Relaxed crystal structures

RbCdBi (P63/mmc), relaxed in r2SCAN:
{"group": "P6_3/mmc", "cell": {"a": 4.99, "c": 11.142}, "sites": [["Rb", "2a", 0, 0, 0], ["Cd", "2d", "1/3", "2/3", 0.75], ["Bi", "2c", "1/3", "2/3", 0.25]]}

KCdBi (P63/mmc), relaxed in r2SCAN:
{"group": "P6_3/mmc", "cell": {"a": 4.967, "c": 10.408}, "sites": [["K", "2a", 0, 0, 0], ["Cd", "2d", "1/3", "2/3", 0.75], ["Bi", "2c", "1/3", "2/3", 0.25]]}
